Relaxed surfaces of TiMnCo (Cmcm)

Miller indices refer to the conventional cell with roughly a = 5.1 Å, b = 8.2 Å, c = 7.8 Å. A slab's termination, or an adsorbate's site, needn't be the most stable one. Unless it was free, the lattice is the bulk crystal's, which may come from another functional.

A (110) slab (12 Co, 12 Mn and 12 Ti atoms, net moment 39.8 μB), relaxed in r2SCAN:
36
Lattice="4.8395 0 0 0 7.7632 0 0 0 26.2418" pbc="T T F"
Mn 2.022 5.822 7.218
Ti 4.438 4.33 7.599
Ti 4.438 7.314 7.599
Mn 1.006 1.941 7.9
Co 3.468 1.941 8.139
Co 2.163 3.885 8.765
Co 2.163 7.76 8.765
Co 0.97 5.822 9.523
Mn 3.383 5.822 9.539
Mn 2.264 1.941 10.227
Ti 4.705 0.456 10.25
Ti 4.705 3.425 10.25
Ti 2.312 4.338 11.705
Mn 4.734 5.822 11.674
Ti 2.312 7.306 11.705
Co 1.187 1.941 12.385
Mn 3.585 1.941 12.385
Co 0 0 13.121
Co 0 3.882 13.121
Mn 1.254 5.822 13.857
Co 3.652 5.822 13.857
Ti 2.527 0.457 14.537
Ti 2.527 3.425 14.537
Mn 0.105 1.941 14.567
Ti 0.134 4.338 15.992
Mn 2.576 5.822 16.014
Ti 0.134 7.307 15.992
Mn 1.456 1.941 16.703
Co 3.869 1.941 16.719
Co 2.676 0.003 17.477
Co 2.676 3.878 17.477
Co 1.372 5.822 18.103
Mn 3.833 5.822 18.342
Ti 0.401 0.449 18.643
Ti 0.401 3.433 18.643
Mn 2.818 1.941 19.024

A (010) slab (12 Co, 12 Mn and 12 Ti atoms, net moment 40.8 μB), relaxed in r2SCAN:
36
Lattice="5.0877 0 0 0 7.7632 0 0 0 25.7524" pbc="T T F"
Co 0 1.941 7.408
Ti 2.544 0.526 7.528
Ti 2.544 3.355 7.528
Mn 1.306 5.822 8.041
Mn 3.782 5.822 8.041
Co 0 0.03 8.695
Co 0 3.852 8.695
Mn 1.284 1.941 9.472
Mn 3.803 1.941 9.472
Ti 2.544 4.332 10.142
Co 0 5.822 10.114
Ti 2.544 7.313 10.142
Ti 0 0.452 11.489
Co 2.544 1.941 11.506
Ti 0 3.43 11.489
Mn 1.257 5.822 12.18
Mn 3.83 5.822 12.18
Co 2.544 0 12.876
Co 2.544 3.882 12.876
Mn 1.257 1.941 13.572
Mn 3.83 1.941 13.572
Co 2.544 5.822 14.247
Ti 0 4.333 14.263
Ti 0 7.312 14.263
Ti 2.544 0.45 15.61
Co 0 1.941 15.638
Ti 2.544 3.432 15.61
Mn 1.284 5.822 16.281
Mn 3.803 5.822 16.281
Co 0 3.911 17.058
Co 0 7.734 17.058
Mn 1.306 1.941 17.711
Mn 3.782 1.941 17.711
Ti 2.544 4.408 18.224
Ti 2.544 7.237 18.224
Co 0 5.822 18.344

A (001) slab (8 Co, 8 Mn and 8 Ti atoms, net moment 26.4 μB), relaxed in r2SCAN with the first 8 atoms held:
24
Lattice="5.0877 0 0 -2.5438 4.117 0 0 0 28.7396" pbc="T T F"
Ti 0 2.708 12.718
Co 0 0 13.172
Ti 2.544 1.409 13.626
Co 0 1.405 15.113
Mn -1.259 3.452 15.113
Mn 1.259 3.452 15.113
Ti 2.544 1.409 16.6
Co 0 0 17.054
Mn -1.25 3.483 7.282
Mn 1.25 3.483 7.282
Co 0 1.458 7.708
Ti 2.544 1.399 8.759
Co 2.544 4.017 9.305
Ti 0 2.749 9.774
Mn 1.284 0.669 11.221
Mn 3.803 0.669 11.221
Co 2.544 2.707 11.247
Ti 0 2.695 17.491
Mn 1.28 0.65 19.002
Mn 3.808 0.65 19.002
Co 2.544 2.706 19.011
Ti 0 2.717 20.355
Co 0 0.182 20.988
Ti 2.544 1.565 21.178

A (111) slab (24 Co, 24 Mn and 24 Ti atoms, net moment 84.4 μB), relaxed in r2SCAN:
72
Lattice="4.8395 0 0 -0.5091 17.7764 0 0 0 26.0409" pbc="T T F"
Mn 3.781 1.84 7.436
Mn 1.145 11.018 7.408
Co -0.404 17.127 7.815
Co 1.419 2.011 7.995
Co 3.652 11.136 8.013
Ti 2.434 4.331 8.364
Ti -0.259 13.364 8.389
Mn -0.071 5.836 8.744
Mn 2.1 14.793 8.796
Ti -0.162 8.646 8.945
Ti 2.039 17.499 8.93
Co -0.024 3.351 9.171
Co 2.15 12.306 9.21
Mn 2.265 9.843 9.53
Mn 0.098 0.91 9.585
Ti 2.302 7.052 9.736
Ti -0.359 15.918 9.852
Ti 2.539 2.236 10.283
Ti -0.129 11.161 10.283
Mn 1.255 4.711 10.745
Co 3.671 4.722 10.771
Co 0.976 13.63 10.815
Mn 3.391 13.602 10.821
Co 0.006 6.763 11.085
Co 2.155 15.657 11.156
Co 1.203 8.83 11.44
Mn 3.602 8.824 11.427
Mn 0.92 17.71 11.49
Co 3.359 17.706 11.499
Ti 0.149 2.369 11.979
Ti 2.304 11.26 12.005
Ti 2.537 6.47 12.594
Mn 2.572 3.697 12.656
Mn -0.11 12.583 12.712
Ti -0.16 15.355 12.683
Co 2.674 1.283 13.02
Co 0 10.171 13.02
Mn 0.11 7.759 13.329
Ti 0.16 4.987 13.358
Ti 2.303 13.872 13.446
Mn 2.267 16.645 13.385
Ti 2.536 9.082 14.036
Ti 0.36 0.197 14.062
Co 1.48 2.636 14.542
Mn 3.919 2.632 14.551
Mn 1.237 11.518 14.614
Co 3.637 11.512 14.601
Co 2.685 4.685 14.885
Co -0.006 13.579 14.956
Mn 1.449 6.74 15.22
Co 3.864 6.712 15.226
Co 1.168 15.62 15.27
Mn 3.584 15.631 15.296
Ti 2.809 0.33 15.758
Ti 0.129 9.18 15.758
Ti 0.359 4.424 16.189
Ti 2.537 13.29 16.304
Mn 0.411 1.655 16.456
Mn 2.575 10.499 16.511
Co 2.69 8.036 16.831
Co 0.024 16.991 16.87
Ti 2.8 2.843 17.11
Ti 0.162 11.696 17.096
Mn 2.74 5.549 17.245
Mn 0.071 14.506 17.297
Ti 0.259 6.978 17.651
Ti 2.406 16.01 17.677
Co 3.93 0.555 18.046
Co 1.187 9.206 18.028
Co 0.404 3.214 18.226
Mn 1.567 0.725 18.605
Mn 3.695 9.324 18.633

A (021) slab (12 Co, 12 Mn and 12 Ti atoms, net moment 41.1 μB), relaxed in r2SCAN with the first 15 atoms held:
36
Lattice="5.0877 0 0 -2.5438 8.7873 0 0 0 25.1472" pbc="T T F"
Ti 0 0.868 10.523
Mn 1.259 3.332 10.987
Mn 3.829 3.332 10.987
Co 2.544 5.358 11.309
Mn -1.259 7.384 11.631
Mn 1.259 7.384 11.631
Ti 2.544 1.061 12.095
Co 0 2.373 12.795
Ti 0 5.099 12.767
Co 0 0 13.128
Ti 2.544 3.688 13.489
Co 2.544 6.414 13.46
Ti 0 7.726 14.16
Mn 1.285 1.403 14.624
Mn 3.802 1.403 14.624
Mn -1.249 5.255 7.331
Mn 1.249 5.255 7.331
Mn 1.25 0.475 7.913
Mn 3.838 0.475 7.913
Co 0 7.14 8.095
Ti 0 3.024 8.581
Co 2.544 4.28 9.11
Ti 2.544 7.031 9.103
Co 2.544 1.984 9.393
Ti 0 5.554 9.916
Co 0 8.469 9.891
Co 0 3.447 14.93
Mn -1.285 5.475 15.281
Mn 1.285 5.475 15.281
Ti 2.544 7.94 15.71
Co 2.544 0.309 16.336
Ti 2.544 3.187 16.294
Co 0 6.806 16.833
Ti 0 1.859 16.876
Co 0 4.501 17.14
Ti 2.544 5.736 17.569

A (100) slab (20 Co, 20 Mn and 20 Ti atoms, net moment 66.4 μB), relaxed in r2SCAN with the first 24 atoms held:
60
Lattice="7.7632 0 0 0 8.2339 0 0 0 26.1605" pbc="T T F"
Co 0 0 11.179
Co 3.882 0 11.179
Co 5.822 1.405 11.179
Ti 0.454 2.708 11.179
Ti 3.428 2.708 11.179
Ti 4.336 5.526 11.179
Ti 7.309 5.526 11.179
Co 1.941 6.829 11.179
Mn 5.822 3.452 12.438
Mn 1.941 4.782 12.438
Mn 1.941 0.665 12.464
Mn 5.822 7.569 12.464
Ti 4.336 1.409 13.723
Ti 7.309 1.409 13.723
Co 1.941 2.712 13.723
Co 0 4.117 13.723
Co 3.882 4.117 13.723
Co 5.822 5.522 13.723
Ti 0.454 6.825 13.723
Ti 3.428 6.825 13.723
Mn 1.941 0.665 14.981
Mn 5.822 3.452 15.008
Mn 1.941 4.782 15.008
Mn 5.822 7.569 14.981
Mn 5.822 3.352 7.219
Mn 1.941 4.881 7.219
Mn 1.941 0.482 7.257
Mn 5.822 7.752 7.257
Co 1.941 2.714 8.582
Co 0 4.117 8.606
Co 3.882 4.117 8.606
Co 5.822 5.52 8.582
Ti 4.309 1.444 8.743
Ti 7.336 1.444 8.743
Ti 0.427 6.79 8.743
Ti 3.454 6.79 8.743
Mn 1.941 0.648 9.837
Mn 5.822 7.586 9.837
Mn 5.822 3.463 9.879
Mn 1.941 4.771 9.879
Co 5.822 1.382 16.223
Co 1.941 6.852 16.223
Co 0 0 16.261
Co 3.882 0 16.261
Ti 0.47 2.726 16.252
Ti 3.412 2.726 16.252
Ti 4.351 5.508 16.252
Ti 7.293 5.508 16.252
Mn 5.822 3.36 17.535
Mn 1.941 4.874 17.535
Mn 1.941 0.621 17.632
Mn 5.822 7.613 17.632
Co 1.941 2.792 18.594
Co 5.822 5.442 18.594
Ti 4.332 1.429 18.654
Ti 7.313 1.429 18.654
Co 0 4.117 18.693
Co 3.882 4.117 18.693
Ti 0.451 6.805 18.654
Ti 3.431 6.805 18.654

A (101) slab (24 Co, 24 Mn and 24 Ti atoms, net moment 81.2 μB), relaxed in r2SCAN:
72
Lattice="8.2339 0 0 0 9.2818 0 0 0 27.4658" pbc="T T F"
Co 1.42 4.611 7.468
Mn 3.483 3.69 8.315
Mn 7.589 3.652 8.337
Mn 4.598 8.285 8.297
Mn 0.839 8.382 8.269
Ti 6.706 0.945 8.389
Ti 5.566 5.62 8.357
Co 3.971 1.28 8.535
Co 8.226 5.974 8.497
Ti 1.404 1.844 8.803
Ti 2.717 6.26 8.862
Co 6.845 7.708 9.381
Co 5.509 2.97 9.451
Ti 2.696 8.885 10.334
Ti 1.4 4.215 10.35
Mn 7.55 2.333 10.525
Mn 0.668 6.964 10.544
Mn 4.813 6.971 10.506
Co 0.031 9.276 10.488
Mn 3.448 2.316 10.566
Co 4.11 4.621 10.552
Ti 5.491 0.374 10.828
Ti 6.832 5.021 10.802
Co 1.387 1.619 11.62
Co 2.724 6.26 11.627
Ti 5.523 2.865 12.428
Ti 6.832 7.505 12.419
Mn 3.436 0.929 12.667
Mn 7.561 0.899 12.661
Co 8.226 3.24 12.674
Mn 0.669 5.575 12.656
Mn 4.796 5.559 12.677
Co 4.124 7.886 12.665
Ti 2.719 3.625 12.93
Ti 1.397 8.263 12.923
Co 5.512 0.228 13.73
Co 6.839 4.87 13.736
Ti 1.398 1.473 14.536
Ti 2.72 6.118 14.542
Co 4.125 1.858 14.792
Mn 0.681 4.17 14.799
Mn 4.79 4.2 14.804
Co 8.227 6.495 14.801
Mn 3.448 8.805 14.81
Mn 7.555 8.821 14.789
Ti 6.827 2.234 15.038
Ti 5.519 6.875 15.047
Co 2.729 3.48 15.846
Co 1.393 8.121 15.839
Ti 6.86 4.725 16.638
Ti 5.519 0.078 16.664
Co 0.007 0.478 16.913
Mn 0.669 2.783 16.9
Mn 4.801 2.765 16.941
Mn 3.449 7.416 16.922
Co 4.086 5.105 16.977
Mn 7.538 7.409 16.96
Ti 2.717 0.883 17.116
Ti 1.421 5.495 17.132
Co 6.841 2.129 18.015
Co 5.506 6.673 18.085
Ti 1.4 8.12 18.604
Ti 2.713 3.255 18.663
Co 0.146 3.818 18.931
Co 4.124 8.406 18.969
Mn 4.762 1.447 19.129
Ti 5.644 4.153 19.077
Ti 6.785 8.761 19.109
Mn 0.634 1.409 19.151
Mn 3.278 5.998 19.197
Mn 7.753 6.096 19.169
Co 2.697 0.488 19.997

A (112) slab (16 Co, 16 Mn and 16 Ti atoms, net moment 53.1 μB), relaxed in r2SCAN:
48
Lattice="4.8395 0 0 -0.5091 11.6274 0 0 0 25.9457" pbc="T T F"
Ti 2.192 0.668 7.619
Mn 0.653 9.73 7.64
Co 3.078 9.829 7.822
Mn 2.245 3.564 8.067
Ti 4.423 7.13 8.163
Co 2.121 5.847 8.638
Co 4.296 11.595 8.622
Mn 2.022 8.186 9.131
Ti -0.133 4.469 9.339
Mn 3.647 1.889 9.543
Co 1.253 1.856 9.562
Ti 2.004 10.869 9.954
Ti -0.398 9.133 10.245
Co 0.961 6.54 10.594
Mn 3.394 6.547 10.583
Ti 2.326 3.951 10.921
Mn 0.109 0.231 11.032
Co 0.009 2.594 11.515
Co 2.157 8.408 11.528
Mn -0.112 4.957 12.029
Ti 2.543 1.23 12.139
Mn 0.912 10.266 12.478
Co 3.353 10.265 12.473
Ti -0.138 7.644 12.799
Ti 2.303 5.944 13.146
Mn 1.253 3.322 13.468
Co 3.651 3.324 13.473
Ti 0.131 0.731 13.807
Mn 2.277 8.632 13.917
Co 0.008 5.181 14.418
Co 2.156 10.994 14.431
Mn 2.566 1.73 14.914
Ti -0.161 9.637 15.025
Co 1.204 7.048 15.352
Mn 3.611 7.042 15.363
Ti 2.563 4.456 15.701
Ti 0.161 2.719 15.992
Co 1.421 0.105 16.384
Mn 3.866 0.072 16.403
Ti 2.298 9.119 16.606
Mn 0.143 5.402 16.815
Co 2.708 1.993 17.324
Co 0.044 7.742 17.308
Ti 2.582 6.458 17.783
Mn -0.08 10.024 17.878
Co 3.927 3.76 18.124
Ti 0.482 1.293 18.326
Mn 1.512 3.858 18.306

A (011) slab (16 Co, 16 Mn and 16 Ti atoms, net moment 52.1 μB), relaxed in r2SCAN:
48
Lattice="5.0877 0 0 0 11.3166 0 0 0 25.7669" pbc="T T F"
Ti 0 1.14 7.606
Mn 1.274 9.883 7.636
Mn 3.814 9.883 7.636
Ti 2.544 7.363 8.187
Co 0 3.821 8.484
Co 2.544 0.38 8.569
Co 0 6.109 8.553
Co 0 8.392 9.048
Ti 2.544 4.632 9.308
Mn 1.25 2.154 9.667
Mn 3.838 2.154 9.667
Ti 0 10.938 9.939
Ti 2.544 9.386 10.161
Mn 1.276 6.829 10.489
Mn 3.811 6.829 10.489
Ti 0 4.34 10.878
Co 2.544 0.619 11.016
Co 2.544 2.992 11.505
Co 0 8.641 11.463
Co 2.544 5.349 11.901
Ti 0 1.651 12.126
Mn 1.284 10.452 12.412
Mn 3.804 10.452 12.412
Ti 2.544 7.925 12.753
Ti 0 6.387 13.013
Mn 1.26 3.86 13.355
Mn 3.828 3.86 13.355
Ti 2.544 1.345 13.64
Co 0 8.964 13.866
Co 0 0.004 14.262
Co 2.544 5.671 14.304
Co 0 2.376 14.751
Ti 2.544 9.972 14.888
Mn 1.267 7.483 15.278
Mn 3.82 7.483 15.278
Ti 0 4.926 15.606
Ti 2.544 3.374 15.828
Mn 1.294 0.842 16.1
Mn 3.794 0.842 16.1
Ti 0 9.681 16.459
Co 2.544 5.92 16.719
Co 0 2.615 17.198
Co 2.544 8.203 17.213
Co 2.544 10.491 17.283
Ti 0 6.949 17.58
Mn 1.27 4.429 18.131
Mn 3.818 4.429 18.131
Ti 2.544 1.856 18.161

A (113) slab (20 Co, 20 Mn and 20 Ti atoms, net moment 66.6 μB), relaxed in r2SCAN with the first 20 atoms held:
60
Lattice="4.8395 0 0 -3.1834 15.1281 0 0 0 25.62" pbc="T T F"
Ti 2.027 10.425 10.691
Mn -1.75 13.048 10.855
Co 0.686 13.043 10.858
Ti 2.536 0.537 11.022
Mn -0.11 4.226 11.607
Co 2.165 7.699 11.792
Mn -0.399 11.171 11.977
Ti -3.045 14.86 12.562
Mn 1.241 2.349 12.729
Co 3.644 2.354 12.726
Ti 2.303 4.972 12.893
Ti -0.138 6.71 12.912
Co -0.509 13.405 12.903
Co -1.479 9.329 13.079
Mn 0.924 9.333 13.076
Ti 2.027 11.951 13.243
Mn 2.564 0.511 13.828
Co 0 3.984 14.013
Mn 2.275 7.456 14.198
Ti -0.371 11.145 14.783
Mn 2.172 3.547 7.47
Co -2.899 14.811 7.487
Ti -0.421 7.109 8.242
Mn 0.677 9.812 8.213
Co 2.095 5.722 8.446
Co -1.742 9.857 8.497
Co 1.238 1.608 8.646
Mn 3.616 1.639 8.565
Ti 1.814 12.423 8.572
Ti -0.654 14.179 8.566
Ti -0.16 4.247 8.871
Mn 2.013 7.943 9.378
Co -0.507 11.504 9.474
Mn -3.084 14.902 9.775
Ti 2.298 3.424 10.314
Co 0.963 6.054 10.51
Mn 3.395 6.063 10.495
Co -0.014 2.006 10.669
Ti -0.394 8.672 10.653
Co -1.726 13.77 14.93
Mn 0.716 13.762 14.935
Ti 0.152 1.265 15.085
Ti 2.565 3.007 15.147
Co 2.177 9.7 15.134
Co 1.201 5.627 15.29
Mn 3.607 5.613 15.308
Ti -0.155 8.23 15.469
Mn 2.051 11.948 16.094
Co 2.682 0.197 16.321
Mn 0.157 3.734 16.416
Ti 2.299 7.403 16.93
Co 0.792 10.032 16.987
Ti -0.302 12.664 17.189
Ti -2.778 14.433 17.163
Co 3.914 1.846 17.314
Mn -1.556 10.003 17.296
Co 0.069 5.946 17.362
Mn 1.494 1.877 17.586
Ti 2.594 4.552 17.567
Mn -0.04 8.12 18.323

A (130) slab (20 Co, 20 Mn and 20 Ti atoms, net moment 67.1 μB), relaxed in r2SCAN with the first 24 atoms held:
60
Lattice="7.7632 0 0 0 8.6712 0 0 0 25.6316" pbc="T T F"
Mn 5.822 0.815 11.018
Mn 1.941 3.662 10.993
Co 5.822 5.145 11.035
Co 1.941 8.004 10.977
Co 0 0 12.214
Co 3.882 0 12.214
Mn 1.941 1.447 12.188
Ti 4.336 2.908 12.246
Ti 7.309 2.908 12.246
Ti 0.454 5.763 12.181
Ti 3.428 5.763 12.181
Mn 5.822 7.224 12.239
Co 1.941 3.526 13.392
Mn 5.822 5.009 13.434
Mn 1.941 7.856 13.409
Co 5.822 0.667 13.45
Ti 0.454 1.286 14.597
Ti 3.428 1.286 14.597
Co 0 4.194 14.629
Co 3.882 4.194 14.629
Mn 1.941 5.64 14.604
Mn 5.822 2.747 14.654
Ti 4.336 7.101 14.662
Ti 7.309 7.101 14.662
Mn 1.941 1.749 7.298
Mn 5.822 7.507 7.344
Ti 0.498 6.05 7.516
Ti 3.383 6.05 7.516
Co 3.894 0.313 7.568
Co 7.751 0.313 7.568
Ti 4.294 3.2 7.631
Ti 7.35 3.2 7.631
Co 1.941 3.842 8.441
Mn 5.822 5.261 8.541
Mn 1.941 8.108 8.549
Co 5.822 0.982 8.593
Ti 0.471 1.56 9.795
Ti 3.41 1.56 9.795
Mn 5.822 3.026 9.849
Co 3.882 4.462 9.816
Co 7.762 4.462 9.816
Mn 1.941 5.913 9.799
Ti 4.339 7.382 9.828
Ti 7.306 7.382 9.828
Mn 5.822 0.498 15.831
Mn 1.941 3.366 15.844
Co 1.941 7.735 15.877
Co 5.822 4.85 15.967
Ti 0.455 5.465 16.874
Ti 3.426 5.465 16.874
Ti 4.33 2.583 16.989
Ti 7.315 2.583 16.989
Mn 1.941 1.184 17.143
Mn 5.822 6.929 17.142
Co 3.894 8.42 17.083
Co 7.751 8.42 17.083
Co 5.822 0.829 18.112
Co 1.941 3.837 18.099
Mn 1.941 7.354 18.344
Mn 5.822 4.441 18.387
